Relaxed point defects in Cd2SiP4O14 (C2/c)

Each is one defect in a periodic cell, named by the atoms that it adds and removes. Nearby atoms may have rearranged, and its site needn't be the most stable one. Unless it was free, the lattice is the bulk crystal's, which may come from another functional.

Po in place of one Cd atom (Cd11O84P24PoSi6), loosely relaxed in HSE06:
126
Lattice="8.6604 -7.7571 -0.0066 8.6604 7.7571 -0.0066 -2.8938 0 12.2062" pbc="T T T"
O 10.135 -3.469 0.077
O 10.186 1.462 0.163
O 9.91 6.364 0.178
O 5.12 -2.652 0.569
O 13.732 0.002 0.579
P 6.203 -1.688 0.936
P 14.819 0.924 1.044
Po 4.034 1.041 0.979
O 10.642 -5.667 1.141
O 5.786 -0.308 1.334
P 6.289 3.784 1.304
P 10.296 -4.248 1.447
O 10.58 -0.682 1.428
O 5.092 2.912 1.525
O 10.476 4.29 1.484
Cd 12.553 -1.7 1.608
P 10.315 0.763 1.587
O 14.413 2.248 1.561
Cd 12.494 3.383 1.607
O 6.027 5.213 1.568
P 10.201 5.74 1.636
O 8.851 -4.178 2.018
O 7.095 -2.246 2.065
O 15.744 0.221 2.07
O 8.868 1 2.128
O 7.443 3.205 2.161
O 8.788 5.972 2.248
O 11.253 -3.507 2.337
O 2.576 -1.195 2.333
O 11.321 1.537 2.403
Si 7.936 -3.261 2.99
Si 8.027 2.009 3.073
Si 7.892 7.022 3.072
O 4.557 -3.61 3.668
O 13.181 -0.994 3.713
O 6.919 1.14 3.839
O 6.989 -4.223 3.856
O 4.444 1.533 3.852
O 8.818 -2.387 3.987
O 0.135 0.209 4.004
O 8.966 2.716 4.141
O 6.95 6.174 4.056
Cd 3.432 -1.673 4.394
Cd 3.322 3.362 4.426
P 5.562 -4.413 4.458
P 14.152 -1.82 4.52
O 10.169 -0.377 4.46
P 5.552 0.807 4.525
Cd 12.007 0.853 4.517
O 1.417 2.235 4.541
O 5.403 -0.669 4.621
O 13.947 1.901 4.613
O 5.222 4.486 4.591
O 10.216 4.832 4.583
P 9.751 -1.683 5.004
P 1.051 0.895 5.044
P 9.831 3.521 5.134
O 10.814 -2.643 5.457
O 2.141 -0.045 5.469
O 10.929 2.611 5.603
O 5.759 -3.717 5.869
O 14.268 -1.179 5.964
O 5.782 1.45 5.974
O 8.751 -1.46 6.223
O 0.059 1.041 6.298
O 8.772 3.717 6.313
O 3.728 -2.504 6.657
O 12.219 0.027 6.705
O 3.676 2.645 6.681
P 4.773 -3.48 7.101
P 4.717 1.67 7.144
P 13.279 -0.921 7.174
O 9.241 0.713 7.44
O 9.127 -4.551 7.534
Cd 11.027 -3.435 7.642
O 0.467 -1.906 7.638
Cd 2.422 -0.863 7.64
P 8.915 -0.715 7.62
O 4.264 0.354 7.642
O 4.34 -4.772 7.671
P 0.234 1.755 7.706
P 8.853 4.401 7.74
O 12.863 -2.208 7.768
Cd 11.125 1.809 7.756
O 5.76 -2.823 8.105
O 7.45 -0.828 8.144
O 14.224 -0.191 8.155
O 5.601 2.329 8.235
O 7.39 4.181 8.238
O 7.495 -6.248 8.33
O 9.861 -1.537 8.46
O 1.275 0.998 8.498
O 9.845 3.599 8.551
Si 6.56 -1.817 9.046
Si 6.468 -7.135 9.187
Si 6.479 3.251 9.198
O 3.123 -1.62 9.746
O 3.08 3.615 9.75
O 11.822 1.006 9.8
O 7.515 -2.628 10.032
O 5.562 -0.954 9.957
O 5.585 -6.125 10.085
O 7.394 2.315 10.11
O -1.484 -0.45 10.156
O 5.513 4.101 10.182
P 4.128 -0.809 10.529
Cd 1.94 1.803 10.525
P 4.134 -5.937 10.631
O 8.655 -4.734 10.607
Cd 1.88 -3.413 10.598
Cd 10.616 -0.818 10.563
O 8.734 0.333 10.636
P 4.043 4.354 10.646
O 8.406 5.174 10.623
O 3.839 0.622 10.725
O 3.823 -4.501 10.77
O 12.493 -1.954 10.82
P 8.321 -3.386 11.102
P -0.646 -1.268 11.174
P 8.312 1.648 11.161
O 9.455 -2.54 11.615
O 0.518 -0.436 11.617
O 9.383 2.595 11.614
O 4.322 -1.558 11.932
O 12.945 1.111 12.035
O 3.984 3.576 12.042

Po in place of one Cd atom (Cd11O84P24PoSi6, charge -1, atomic moments summing to 0.6 μB), loosely relaxed in HSE06:
126
Lattice="8.6604 -7.7571 -0.0066 8.6604 7.7571 -0.0066 -2.8938 0 12.2062" pbc="T T T"
O 10.056 -3.54 0.038
O 10.164 1.544 0.115
O 1.495 -1.098 0.194
O 5.056 2.748 0.538
O 5.111 -2.55 0.622
O 13.733 -0.014 0.596
P 6.182 -1.563 1.012
P 6.168 3.609 1.029
P 14.771 0.965 1.056
O 10.377 4.367 1.246
O 10.639 -5.604 1.291
O 10.613 -0.592 1.364
O 5.85 -0.195 1.4
P 10.219 -4.184 1.472
P 10.301 0.839 1.532
O 14.306 2.278 1.542
P 10.207 5.815 1.534
Cd 12.515 -1.712 1.582
Cd 12.434 3.53 1.566
O 5.8 4.943 1.556
O 8.762 -4.153 2.012
O 7.067 -2.21 2.132
O 15.696 0.31 2.117
O 8.847 1.007 2.065
O 7.015 2.86 2.099
O 8.761 6.103 2.071
O 11.11 -3.334 2.321
O 2.566 -1.346 2.444
Po 3.719 1.236 2.411
O 11.265 1.642 2.372
Si 7.874 -3.257 3.027
Si 7.871 1.866 3.015
Si 7.881 7.048 3.032
O 4.49 -3.577 3.69
O 13.176 -1.014 3.691
O 6.909 -4.245 3.854
O 6.957 0.869 3.866
O 6.935 6.118 3.939
O 8.79 -2.492 4.083
O 4.661 -0.021 4.087
O 0.093 0.162 4.059
O 8.702 2.749 4.061
Cd 11.934 0.807 4.447
Cd 3.37 3.293 4.384
P 5.485 -4.418 4.453
Cd 3.248 -1.772 4.507
P 14.162 -1.81 4.511
O 10.133 -0.46 4.457
O 10.038 4.775 4.513
O 9.948 -5.498 4.593
O 13.841 1.901 4.584
O 5.223 4.515 4.72
P 5.947 0.229 4.863
P 9.781 -1.777 5.031
P 0.965 0.911 5.103
P 9.652 3.458 5.053
O 10.891 -2.708 5.422
O 2.079 -0.002 5.533
O 10.749 2.528 5.478
O 6.442 -0.942 5.559
O 5.694 1.493 5.82
O 5.688 -3.758 5.88
O 14.338 -1.062 5.908
O 8.89 -1.588 6.327
O 8.685 3.661 6.305
O -0.023 1.051 6.356
O 3.666 -2.47 6.626
O 12.249 0.071 6.671
O 3.671 2.66 6.663
P 4.717 -3.438 7.092
P 13.337 -0.856 7.128
P 4.743 1.7 7.081
O 9.265 0.658 7.44
O 9.189 -4.515 7.519
O 0.553 -1.903 7.478
O 4.33 0.389 7.624
O 4.253 -4.703 7.7
Cd 11.108 -3.428 7.685
O 12.943 -2.163 7.69
Cd 2.431 -0.755 7.721
P 8.98 -0.774 7.67
P 0.22 1.812 7.739
Cd 11.098 1.816 7.712
P 8.89 4.429 7.683
O 5.681 -2.734 8.069
O 14.253 -0.11 8.129
O 5.694 2.4 8.094
O 7.532 -0.882 8.228
O 7.448 4.31 8.256
O 7.458 -6.082 8.352
O 9.95 -1.542 8.538
O 1.225 1.025 8.541
O 9.871 3.633 8.509
Si 6.543 -1.831 9.061
Si 6.509 3.323 9.113
Si 6.473 -7.044 9.186
O 3.182 -1.573 9.748
O 11.789 1.056 9.807
O 3.118 3.615 9.83
O 7.411 -2.819 9.965
O 5.606 -0.932 10.011
O 5.55 4.226 10.028
O 5.55 -6.087 10.101
O -1.417 -0.33 10.115
O 7.386 2.381 10.057
P 4.101 -5.897 10.641
Cd 1.922 -3.323 10.616
P 4.16 -0.771 10.582
Cd 10.607 -0.794 10.599
O 8.744 0.414 10.619
P 4.121 4.422 10.613
O 8.713 -4.769 10.659
O 3.855 0.666 10.734
Cd 1.893 1.719 10.745
O 8.637 5.469 10.659
O 3.808 -4.458 10.79
O 12.51 -1.888 10.759
P 8.273 -3.433 11.09
P 8.303 1.729 11.123
P -0.414 -0.94 11.152
O 0.659 0.018 11.482
O 9.308 -2.459 11.568
O 9.359 2.69 11.578
O 4.318 -1.517 11.974
O 4.328 3.751 12.044
O 12.903 1.158 12.054

Po in place of one Cd atom (Cd11O84P24PoSi6, charge -2), loosely relaxed in HSE06:
126
Lattice="8.6604 -7.7571 -0.0066 8.6604 7.7571 -0.0066 -2.8938 0 12.2062" pbc="T T T"
O 10.01 -3.413 0.068
O 10.158 6.265 0.086
O 10.176 1.51 0.172
O 5.398 -2.822 0.588
O 13.777 -0.201 0.645
O 10.313 -5.697 1.043
P 6.215 -1.634 0.973
Po 3.711 0.99 1.036
P 14.791 0.813 1.096
O 5.598 -0.34 1.323
P 10.107 -4.277 1.402
O 10.524 -0.627 1.446
O 10.004 4.137 1.402
P 6.634 4.269 1.408
P 10.349 5.57 1.529
Cd 12.377 -1.763 1.633
P 10.286 0.827 1.59
O 14.264 2.107 1.575
Cd 12.466 3.504 1.632
O 7.442 5.529 1.6
O 5.199 4.399 1.684
O 8.664 -4.11 1.965
O 3.096 -1.993 2.046
O 15.772 0.223 2.124
O 8.832 1.045 2.116
O 7.123 -2.034 2.181
O 7.216 3.109 2.246
O 11.076 -3.609 2.338
O 11.298 1.586 2.414
O 9.458 6.496 2.392
Si 7.898 6.752 2.879
Si 7.882 -3.176 3.015
Si 7.966 1.986 3.103
O 4.518 -3.671 3.75
O 13.245 -1.037 3.683
O 6.956 -4.146 3.896
O 6.931 1.057 3.899
O 8.848 -2.416 4.027
O 4.443 1.482 3.994
O 6.952 5.896 3.962
O -0.184 0.01 4.16
O 8.939 2.667 4.163
Cd 3.436 -1.636 4.307
O 1.294 2.032 4.42
Cd 3.203 3.235 4.411
O 10.327 4.713 4.373
P 5.563 -4.404 4.537
O 10.265 -0.446 4.485
Cd 12.109 0.809 4.461
P 5.508 5.841 4.513
P 5.574 0.787 4.646
O 14.017 1.906 4.743
O 5.081 4.444 4.704
O 5.409 -0.69 4.781
P 9.787 -1.726 5.042
P 0.876 0.721 4.989
P 9.923 3.472 5.045
O 2.012 -0.195 5.404
O 10.8 -2.723 5.515
O 10.996 2.541 5.533
O 5.742 -3.656 5.93
O 14.349 -1.194 5.92
O 5.871 1.484 6.048
O 8.767 -1.442 6.234
O 0.037 0.99 6.345
O 8.969 3.797 6.253
O 3.632 -2.473 6.604
O 12.336 0.068 6.689
O 3.712 2.654 6.724
P 4.727 -3.354 7.12
P 13.36 -0.934 7.134
P 4.819 1.766 7.242
O 9.337 0.722 7.413
O 9.141 -4.557 7.48
P 8.96 -0.688 7.622
Cd 11.075 -3.497 7.73
O 12.887 -2.204 7.714
O 0.536 -1.889 7.696
Cd 2.48 -0.747 7.658
O 4.358 0.43 7.717
P 0.245 1.754 7.705
Cd 11.201 1.835 7.736
P 8.921 4.411 7.702
O 4.337 -4.622 7.775
O 7.435 4.101 8
O 5.65 -2.545 8.064
O 14.33 -0.258 8.138
O 7.501 -0.733 8.168
O 5.684 2.478 8.266
O 7.505 -6.209 8.363
O 9.878 -1.531 8.467
O 1.285 1.031 8.528
O 9.87 3.605 8.572
Si 6.522 -1.651 9.055
Si 6.537 -7.183 9.193
Si 6.56 3.529 9.296
O 3.311 -1.576 9.726
O 11.822 1.005 9.793
O 7.373 -2.624 9.981
O 5.647 -0.734 10.042
O 2.755 3.649 9.963
O 5.604 -6.274 10.135
O -1.313 -0.451 10.128
O 7.309 2.324 10.104
O 5.192 3.994 10.057
O 7.364 4.812 10.273
O 8.537 -4.677 10.601
Cd 2.082 -3.383 10.577
Cd 10.548 -0.799 10.582
P 4.178 -0.677 10.574
O 8.825 0.513 10.675
O 3.773 0.727 10.736
P 12.82 1.746 10.654
P 3.868 4.369 10.682
O 3.933 -4.558 10.793
O 12.396 -1.915 10.786
Cd 1.72 1.693 10.761
O 0.717 -1.655 10.902
P 7.905 6.069 10.874
P 8.188 -3.336 11.085
P 8.277 1.794 11.165
O 9.271 -2.425 11.58
O 9.265 2.836 11.627
O 4.371 -1.395 11.995
O 12.89 1.04 12.06
O 3.999 3.742 12.149
